Relaxed crystal structures

AgCuAl2O4 (P-6m2), relaxed in r2SCAN+rVV10:
{"group": "P-6m2", "cell": {"a": 2.855, "c": 11.754}, "sites": [["Ag", "1a", 0, 0, 0], ["Cu", "1d", "1/3", "2/3", 0.5], ["Al", "2i", "2/3", "1/3", 0.2605], ["O", "2g", 0, 0, 0.1791], ["O", "2h", "1/3", "2/3", 0.3422]]}

AgCuGa2O4 (P-6m2), relaxed in r2SCAN+rVV10:
{"group": "P-6m2", "cell": {"a": 2.963, "c": 11.903}, "sites": [["Ag", "1a", 0, 0, 0], ["Cu", "1d", "1/3", "2/3", 0.5], ["Ga", "2i", "2/3", "1/3", 0.2603], ["O", "2g", 0, 0, 0.176], ["O", "2h", "1/3", "2/3", 0.345]]}

Pd4Ag7Au (P1), relaxed in r2SCAN+rVV10:
{"group": "P1", "cell": {"a": 4.9, "b": 5.679, "c": 7.484, "alpha": 101.01, "beta": 108.77, "gamma": 90.1}, "sites": [["Pd", "1a", 0, 0, 0], ["Pd", "1a", 0.0009, 0.8317, 0.3315], ["Pd", "1a", 0.4979, 0.2498, 0.998], ["Pd", "1a", 0.5003, 0.4158, 0.6657], ["Ag", "1a", 0.0003, 0.6658, 0.6647], ["Ag", "1a", 0.0028, 0.1652, 0.6659], ["Ag", "1a", 0.4985, 0.0821, 0.3313], ["Ag", "1a", 0.4994, 0.5826, 0.333], ["Ag", "1a", 0.5011, 0.7519, 0.9993], ["Ag", "1a", 0.501, 0.9179, 0.6668], ["Ag", "1a", 0.9987, 0.3297, 0.3312], ["Au", "1a", 0.996, 0.4977, 0.998]]}
